Relaxed structures: Fm-3m Ag(100) on P42/nmc Zn3P2(001)

8 cells of Ag(100) on 1 of Zn3P2(001), with [010] along [100]; the film is strained by −2.1% and −2.1% in the plane and +2.9% along its normal. The learned potential PET-MAD placed the film on the substrate, for up to three pairs of terminations. DFT then relaxed up to 6 Å on each side of the interface, with the rest of the substrate held and the rest of the film rigid, and the same atoms of each slab alone.

The interface (Ag48P32Zn48), relaxed in r2SCAN+rVV10:
128
Lattice="7.9961 0 0 0 7.9961 0 0 0 48" pbc="T T F"
P 7.993 0.004 6.83
P 7.992 4 6.965
Zn 7.965 1.978 7.96
Zn 7.981 6.024 7.961
Zn 1.621 0.005 8.605
Zn 6.363 0.002 8.611
Zn 1.565 3.997 8.809
Zn 6.416 4 8.813
P 2.014 1.952 9.859
P 5.978 1.953 9.864
P 2.012 6.046 9.853
P 5.979 6.045 9.863
Zn 3.992 2.251 11.089
Zn 3.991 5.737 11.08
Zn 0.001 2.228 11.16
Zn 0.004 5.765 11.158
Zn 1.975 7.991 11.526
Zn 6.022 7.989 11.528
P 3.998 0 12.628
P 3.998 3.998 12.642
P 0 0 12.719
P 0 3.998 12.733
Zn 2.025 3.998 13.851
Zn 5.971 3.998 13.851
Zn 3.998 1.739 14.2
Zn 3.998 6.257 14.2
Zn 0 1.738 14.301
Zn 0 6.259 14.301
P 2.03 2.03 15.507
P 5.967 2.03 15.507
P 2.03 5.967 15.507
P 5.967 5.967 15.507
Zn 1.738 0 16.714
Zn 6.259 0 16.714
Zn 1.739 3.998 16.814
Zn 6.257 3.998 16.814
Zn 3.998 2.025 17.163
Zn 3.998 5.971 17.163
P 0 0 18.295
P 3.998 0 18.281
P 0 3.998 18.386
P 3.998 3.998 18.372
Zn 0 1.973 19.504
Zn 0 6.023 19.504
Zn 2.259 0 19.853
Zn 5.737 0 19.853
Zn 2.261 3.998 19.954
Zn 5.736 3.998 19.954
P 1.969 1.969 21.16
P 6.028 1.969 21.16
P 1.969 6.028 21.16
P 6.028 6.028 21.16
Zn 3.998 2.261 22.367
Zn 3.998 5.736 22.367
Zn 0 2.259 22.468
Zn 0 5.737 22.468
Zn 1.973 0 22.816
Zn 6.023 0 22.816
P 3.998 0 23.934
P 0.006 0.029 23.965
P 0.027 4.012 24.016
P 3.982 3.985 24.004
Zn 6.01 3.991 25.171
Zn 1.996 4.002 25.275
Zn 0.018 1.844 25.444
Zn 3.99 6.17 25.442
Zn 3.974 1.727 25.521
Zn 0.019 6.368 25.564
P 6.068 2.003 26.785
P 6.069 5.926 26.791
P 1.911 1.989 26.893
P 1.911 5.923 26.893
Zn 3.968 2.259 28.118
Zn 3.97 6.249 28.082
Zn 6.487 7.97 28.069
Zn 1.26 3.961 28.238
Zn 6.505 3.953 28.151
Zn 1.182 7.976 28.167
P 4.204 0.24 29.294
P 4.17 4.254 29.318
Ag 0.184 2.4 30.374
Ag 0.198 6.348 30.385
Ag 2.092 0.341 30.758
Ag 6.311 0.339 30.752
Ag 2.116 4.335 30.812
Ag 6.273 4.349 30.791
Ag 4.205 2.287 30.979
Ag 4.197 6.316 30.982
Ag 0.203 0.347 32.823
Ag 0.198 4.345 32.844
Ag 2.136 2.326 32.896
Ag 6.268 2.324 32.886
Ag 2.134 6.334 32.9
Ag 6.267 6.334 32.889
Ag 4.202 0.328 32.973
Ag 4.204 4.325 32.97
Ag 2.191 0.331 34.989
Ag 6.213 0.33 34.988
Ag 0.203 2.334 35.003
Ag 4.203 2.331 35.001
Ag 2.192 4.328 34.988
Ag 6.211 4.327 34.989
Ag 0.203 6.338 35.005
Ag 4.203 6.33 35.001
Ag 0.204 0.331 37.103
Ag 4.202 0.331 37.103
Ag 2.203 2.33 37.103
Ag 6.201 2.33 37.103
Ag 0.204 4.329 37.103
Ag 4.202 4.329 37.103
Ag 2.203 6.328 37.103
Ag 6.201 6.328 37.103
Ag 2.198 0.327 39.209
Ag 6.197 0.327 39.209
Ag 0.199 2.326 39.209
Ag 4.197 2.326 39.209
Ag 2.198 4.325 39.209
Ag 6.197 4.325 39.209
Ag 0.199 6.324 39.209
Ag 4.197 6.324 39.209
Ag 0.199 0.328 41.279
Ag 4.197 0.328 41.279
Ag 2.198 2.327 41.279
Ag 6.196 2.327 41.279
Ag 0.199 4.326 41.279
Ag 4.197 4.326 41.279
Ag 2.198 6.325 41.279
Ag 6.196 6.325 41.279

The strained slab of Fm-3m Ag(100) alone (Ag48), relaxed in r2SCAN+rVV10:
48
Lattice="7.9961 0 0 0 7.9961 0 0 0 24" pbc="T T F"
Ag 2.208 0.325 6.775
Ag 6.206 0.325 6.775
Ag 0.209 2.324 6.775
Ag 4.207 2.324 6.775
Ag 2.208 4.323 6.775
Ag 6.206 4.323 6.775
Ag 0.209 6.322 6.775
Ag 4.207 6.322 6.775
Ag 0.209 0.325 8.845
Ag 4.207 0.325 8.845
Ag 2.208 2.324 8.845
Ag 6.206 2.324 8.845
Ag 0.209 4.323 8.845
Ag 4.207 4.323 8.845
Ag 2.208 6.322 8.845
Ag 6.206 6.322 8.845
Ag 2.21 0.325 10.951
Ag 6.208 0.325 10.951
Ag 0.211 2.324 10.951
Ag 4.209 2.324 10.951
Ag 2.21 4.323 10.951
Ag 6.208 4.323 10.951
Ag 0.211 6.322 10.951
Ag 4.209 6.322 10.951
Ag 0.212 0.326 13.049
Ag 4.21 0.326 13.049
Ag 2.211 2.325 13.049
Ag 6.209 2.325 13.049
Ag 0.212 4.324 13.049
Ag 4.21 4.324 13.049
Ag 2.211 6.323 13.049
Ag 6.209 6.323 13.049
Ag 2.206 0.322 15.155
Ag 6.205 0.322 15.155
Ag 0.207 2.321 15.155
Ag 4.205 2.321 15.155
Ag 2.206 4.32 15.155
Ag 6.205 4.32 15.155
Ag 0.207 6.319 15.155
Ag 4.205 6.319 15.155
Ag 0.207 0.323 17.224
Ag 4.205 0.323 17.224
Ag 2.206 2.322 17.224
Ag 6.204 2.322 17.224
Ag 0.207 4.321 17.224
Ag 4.205 4.321 17.224
Ag 2.206 6.32 17.224
Ag 6.204 6.32 17.224

The interface (Ag48P32Zn48), relaxed in r2SCAN+rVV10:
128
Lattice="7.9961 0 0 0 7.9961 0 0 0 50.4" pbc="T T F"
Zn 3.955 2.055 6.96
Zn 3.955 5.951 6.966
P 4.019 0.007 7.604
P 3.979 4.002 7.875
Zn 2.386 0.01 9.299
Zn 5.632 7.995 9.309
Zn 2.355 3.998 9.605
Zn 5.621 3.991 9.591
P 1.954 1.931 10.485
P 6.042 1.932 10.484
P 1.967 6.073 10.476
P 6.049 6.056 10.474
Zn 3.997 2.2 11.72
Zn 0.009 5.717 11.738
Zn 4.007 5.79 11.713
Zn -0.001 2.267 11.754
Zn 1.973 7.982 12.19
Zn 6.023 7.983 12.189
P 0 0 13.348
P 3.998 0 13.258
P 3.998 3.998 13.272
P 0 3.998 13.363
Zn 2.025 3.998 14.481
Zn 5.971 3.998 14.481
Zn 3.998 1.739 14.829
Zn 3.998 6.257 14.829
Zn 0 1.738 14.93
Zn 0 6.259 14.93
P 2.03 2.03 16.137
P 5.967 2.03 16.137
P 2.03 5.967 16.137
P 5.967 5.967 16.137
Zn 1.738 0 17.343
Zn 6.259 0 17.343
Zn 1.739 3.998 17.444
Zn 6.257 3.998 17.444
Zn 3.998 2.025 17.793
Zn 3.998 5.971 17.793
P 0 0 18.925
P 3.998 0 18.911
P 0 3.998 19.016
P 3.998 3.998 19.002
Zn 0 1.973 20.134
Zn 0 6.023 20.134
Zn 2.259 0 20.483
Zn 5.737 0 20.483
Zn 2.261 3.998 20.583
Zn 5.736 3.998 20.583
P 1.969 1.969 21.79
P 6.028 1.969 21.79
P 1.969 6.028 21.79
P 6.028 6.028 21.79
Zn 3.998 2.261 22.996
Zn 3.998 5.736 22.996
Zn 0 2.259 23.097
Zn 0 5.737 23.097
Zn 1.973 0 23.446
Zn 6.023 0 23.446
P 3.998 0 24.564
P 3.986 3.998 24.558
P 7.988 3.998 24.638
P 0 -0.001 24.661
Zn 2.012 3.997 25.741
Zn 5.963 3.998 25.733
Zn 3.984 1.72 26.174
Zn 7.987 1.786 26.248
Zn 7.987 6.209 26.248
Zn 3.984 6.276 26.174
P 2.047 2.041 27.447
P 5.925 2.044 27.433
P 5.924 5.949 27.434
P 2.047 5.952 27.447
Zn 1.589 7.994 28.41
Zn 6.363 7.995 28.398
Zn 1.669 3.996 28.607
Zn 6.308 3.997 28.596
P 7.965 7.991 30.106
P 7.98 3.993 30.207
Zn 7.861 1.968 31.176
Zn 7.861 6.017 31.175
Ag 1.871 1.99 33.039
Ag 5.812 1.99 33.024
Ag 3.841 3.99 33.025
Ag 7.831 3.991 32.967
Ag 1.871 5.99 33.038
Ag 5.812 5.99 33.024
Ag 3.843 7.988 33.033
Ag 7.832 7.989 32.982
Ag 3.838 1.992 35.107
Ag 7.833 1.993 35.066
Ag 1.831 3.99 35.11
Ag 5.842 3.99 35.105
Ag 3.838 5.987 35.107
Ag 7.833 5.987 35.066
Ag 1.832 7.988 35.111
Ag 5.84 7.988 35.109
Ag 1.831 1.991 37.19
Ag 5.838 1.991 37.189
Ag 3.835 3.99 37.179
Ag 7.833 3.99 37.178
Ag 1.831 5.989 37.19
Ag 5.839 5.988 37.189
Ag 3.835 7.988 37.178
Ag 7.833 7.988 37.177
Ag 3.835 1.991 39.275
Ag 7.833 1.991 39.275
Ag 1.836 3.99 39.275
Ag 5.834 3.99 39.275
Ag 3.835 5.989 39.275
Ag 7.833 5.989 39.275
Ag 1.836 7.988 39.275
Ag 5.834 7.988 39.275
Ag 1.831 1.987 41.381
Ag 5.829 1.987 41.381
Ag 3.83 3.986 41.381
Ag 7.828 3.986 41.381
Ag 1.831 5.985 41.381
Ag 5.829 5.985 41.381
Ag 3.83 7.984 41.381
Ag 7.828 7.984 41.381
Ag 3.83 1.988 43.45
Ag 7.828 1.988 43.45
Ag 1.831 3.987 43.45
Ag 5.829 3.987 43.45
Ag 3.83 5.986 43.45
Ag 7.828 5.986 43.45
Ag 1.831 7.985 43.45
Ag 5.829 7.985 43.45
